Relaxed structures: R-3m KLuS2(0001) on I41/amd TiO2(101)

6 cells of KLuS2(0001) on 4 of TiO2(101), with [11-20] along [010]; the film is strained by +0.4% and −3.6% in the plane and +1.3% along its normal. The learned potential PET-MAD placed the film on the substrate, for up to three pairs of terminations. DFT then relaxed up to 6 Å on each side of the interface, with the rest of the substrate held and the rest of the film rigid, and the same atoms of each slab alone.

The interface (18 K, 18 Lu, 96 O, 36 S and 48 Ti atoms), relaxed in r2SCAN+rVV10:
216
Lattice="3.7853 0 0 0 20.4832 0 0 0 57.6" pbc="T T F"
O 3.781 0.949 6.993
O 1.888 6.07 6.993
O 3.781 11.191 6.993
O 1.888 16.312 6.993
O 1.89 3.062 7.626
O 3.783 8.183 7.626
O 1.89 13.304 7.626
O 3.783 18.425 7.626
Ti 3.782 2.561 7.848
Ti 1.889 7.681 7.848
Ti 3.782 12.802 7.848
Ti 1.889 17.923 7.848
O 3.782 4.516 8.398
Ti 1.884 4.893 8.416
O 1.89 9.637 8.398
Ti 3.777 10.013 8.416
O 3.782 14.757 8.398
Ti 1.884 15.134 8.416
O 1.89 19.878 8.398
Ti 3.777 20.255 8.416
O 3.784 1.625 9.357
O 1.891 6.746 9.357
O 3.784 11.867 9.357
O 1.891 16.988 9.357
O 1.891 4.502 10.455
O 3.784 9.622 10.455
O 1.891 14.743 10.455
O 3.784 19.864 10.455
Ti 0.004 1.138 11.252
Ti 1.897 6.258 11.252
Ti 0.004 11.379 11.252
Ti 1.897 16.5 11.252
O 1.893 1.54 11.378
O 0 6.661 11.378
O 1.893 11.782 11.378
O 0 16.902 11.378
O 0 3.019 11.933
O 1.893 8.14 11.933
O 0 13.26 11.933
O 1.893 18.381 11.933
Ti 1.893 3.386 12.079
Ti 0 8.506 12.079
Ti 1.893 13.627 12.079
Ti 0 18.748 12.079
O 0 0.109 12.813
O 1.893 5.229 12.813
O 0 10.35 12.813
O 1.893 15.471 12.813
O 1.893 3.053 13.984
O 0 8.174 13.984
O 1.893 13.295 13.984
O 0 18.415 13.984
Ti 1.893 4.897 14.717
Ti 0 10.018 14.717
Ti 1.893 15.138 14.717
Ti 0 20.259 14.717
O 1.893 0.143 14.863
O 0 5.264 14.863
O 1.893 10.385 14.863
O 0 15.505 14.863
O 0 1.62 15.45
O 1.893 6.74 15.45
O 0 11.861 15.45
O 1.893 16.982 15.45
Ti 1.893 1.986 15.597
Ti 0 7.107 15.597
Ti 1.893 12.228 15.597
Ti 0 17.349 15.597
O 1.893 3.83 16.33
O 0 8.951 16.33
O 1.893 14.072 16.33
O 0 19.193 16.33
O 1.893 1.654 17.501
O 0 6.775 17.501
O 1.893 11.896 17.501
O 0 17.016 17.501
Ti 1.893 3.498 18.234
Ti 0 8.619 18.234
Ti 1.893 13.739 18.234
Ti 0 18.86 18.234
O 0 3.865 18.38
O 1.893 8.985 18.38
O 0 14.106 18.38
O 1.893 19.227 18.38
O 0 0.221 18.968
O 1.893 5.341 18.968
O 0 10.462 18.968
O 1.893 15.583 18.968
Ti 1.893 0.588 19.114
Ti 0 5.708 19.114
Ti 1.893 10.829 19.114
Ti 0 15.95 19.114
O 1.893 2.431 19.847
O 0 7.552 19.847
O 1.893 12.673 19.847
O 0 17.794 19.847
O 1.893 0.255 21.018
O 0 5.376 21.018
O 1.893 10.497 21.018
O 0 15.617 21.018
Ti 1.893 2.099 21.752
Ti 0 7.219 21.752
Ti 1.893 12.34 21.752
Ti 0 17.461 21.752
O 0.001 2.44 21.894
O 1.893 7.568 21.897
O 0 12.679 21.903
O 1.893 17.799 21.899
O 1.893 3.935 22.448
Ti 0.001 4.339 22.547
O 0 9.055 22.469
O 1.893 14.173 22.465
O 0.001 19.293 22.466
Ti 1.893 9.457 22.571
Ti 0 14.573 22.564
Ti 1.893 19.703 22.564
O 1.894 0.957 23.398
O 0 6.083 23.404
O 1.892 11.202 23.425
O 0 16.322 23.405
O 0.002 3.827 24.44
O 1.892 8.948 24.49
O 0 14.064 24.486
O 1.894 19.171 24.482
Ti 1.896 0.54 25.394
O 0.003 0.911 25.443
Ti 3.785 5.671 25.395
Ti 1.891 10.811 25.391
Ti 0.001 15.933 25.36
O 1.892 6.033 25.476
O 3.784 11.156 25.536
O 1.893 16.299 25.468
Ti 0.004 2.865 25.908
Ti 1.891 7.999 25.985
Ti 3.785 13.159 26.014
Ti 1.893 18.267 26.005
O 1.896 2.369 26.199
O 3.784 7.494 26.205
O 1.892 12.633 26.194
O 0.001 17.725 26.268
O 0.001 4.433 26.83
O 1.894 19.86 26.849
O 1.889 9.581 26.891
O 0 14.761 26.859
K 3.763 9.702 29.01
K 3.749 16.389 29.086
K 3.736 3.008 29.232
S 3.747 7.463 31.145
S 1.859 10.868 31.123
S 1.855 17.674 31.102
S 3.744 0.668 31.165
S 1.85 4.071 31.222
S 3.749 14.268 31.163
Lu 3.747 18.874 32.538
Lu 1.852 1.775 32.646
Lu 3.744 5.25 32.634
Lu 1.855 8.616 32.593
Lu 3.75 12.035 32.575
Lu 1.856 15.423 32.609
S 3.745 2.961 34.128
S 1.852 6.381 34.125
S 3.748 9.781 34.09
S 1.857 13.168 34.095
S 3.748 16.614 34.08
S 1.854 19.982 34.08
K 3.747 0.709 36.284
K 1.854 4.123 36.284
K 3.747 7.537 36.284
K 1.854 10.951 36.284
K 3.747 14.364 36.284
K 1.854 17.778 36.284
S 1.853 1.837 38.481
S 3.746 5.25 38.481
S 1.853 8.664 38.481
S 3.746 12.078 38.481
S 1.853 15.492 38.481
S 3.746 18.906 38.481
Lu 3.747 2.985 39.959
Lu 1.854 6.398 39.959
Lu 3.747 9.812 39.959
Lu 1.854 13.226 39.959
Lu 3.747 16.64 39.959
Lu 1.854 20.054 39.959
S 3.747 0.72 41.436
S 1.854 4.134 41.436
S 3.747 7.547 41.436
S 1.854 10.961 41.436
S 3.747 14.375 41.436
S 1.854 17.789 41.436
K 1.854 1.847 43.63
K 3.747 5.261 43.63
K 1.854 8.675 43.63
K 3.747 12.089 43.63
K 1.854 15.502 43.63
K 3.747 18.916 43.63
S 3.746 3.006 45.775
S 1.853 6.439 45.771
S 3.746 9.834 45.775
S 1.853 13.267 45.771
S 3.746 16.662 45.775
S 1.853 20.095 45.771
Lu 3.745 0.742 47.279
Lu 1.852 4.191 47.25
Lu 3.745 7.57 47.279
Lu 1.852 11.018 47.25
Lu 3.745 14.397 47.279
Lu 1.852 17.846 47.25
S 3.747 5.333 48.737
S 3.747 12.161 48.737
S 3.747 18.989 48.737
S 1.854 1.909 48.756
S 1.854 8.736 48.756
S 1.854 15.564 48.756
K 3.75 3.109 50.643
K 3.75 9.937 50.643
K 3.75 16.764 50.643

The strained slab of R-3m KLuS2(0001) alone (18 K, 18 Lu and 36 S atoms), relaxed in r2SCAN+rVV10:
72
Lattice="3.7853 0 0 0 20.4832 0 0 0 34.56" pbc="T T F"
K 3.749 2.864 6.614
K 3.749 9.691 6.614
K 3.749 16.519 6.613
S 3.748 0.635 8.479
S 1.855 4.064 8.47
S 3.748 7.463 8.479
S 1.856 10.891 8.469
S 3.748 14.291 8.479
S 1.856 17.719 8.469
Lu 3.748 5.236 9.934
Lu 3.748 12.064 9.934
Lu 3.748 18.891 9.934
Lu 1.855 1.777 9.963
Lu 1.855 8.605 9.963
Lu 1.856 15.433 9.962
S 3.748 2.967 11.416
S 1.855 6.359 11.423
S 3.748 9.795 11.416
S 1.855 13.187 11.423
S 3.748 16.622 11.416
S 1.855 20.014 11.423
K 3.748 0.72 13.608
K 1.855 4.133 13.608
K 3.748 7.547 13.608
K 1.855 10.961 13.608
K 3.748 14.375 13.608
K 1.855 17.789 13.608
S 1.854 1.847 15.805
S 3.747 5.261 15.805
S 1.854 8.675 15.805
S 3.747 12.089 15.805
S 1.854 15.503 15.805
S 3.747 18.917 15.805
Lu 3.748 2.995 17.282
Lu 1.855 6.409 17.282
Lu 3.748 9.823 17.282
Lu 1.855 13.237 17.282
Lu 3.748 16.651 17.282
Lu 1.855 20.065 17.282
S 3.748 0.73 18.76
S 1.855 4.144 18.76
S 3.748 7.558 18.76
S 1.855 10.972 18.76
S 3.748 14.386 18.76
S 1.855 17.8 18.76
K 1.855 1.858 20.954
K 3.748 5.271 20.954
K 1.855 8.685 20.954
K 3.748 12.099 20.954
K 1.855 15.513 20.954
K 3.748 18.927 20.954
S 3.747 3.017 23.098
S 1.854 6.45 23.095
S 3.747 9.845 23.098
S 1.854 13.278 23.095
S 3.747 16.672 23.098
S 1.854 20.105 23.095
Lu 3.746 0.752 24.602
Lu 1.853 4.201 24.574
Lu 3.746 7.58 24.602
Lu 1.853 11.029 24.574
Lu 3.746 14.408 24.602
Lu 1.853 17.857 24.574
S 1.855 1.919 26.08
S 3.748 5.344 26.061
S 1.855 8.747 26.08
S 3.748 12.172 26.061
S 1.855 15.575 26.08
S 3.748 19 26.061
K 3.751 3.119 27.967
K 3.751 9.947 27.967
K 3.751 16.775 27.967
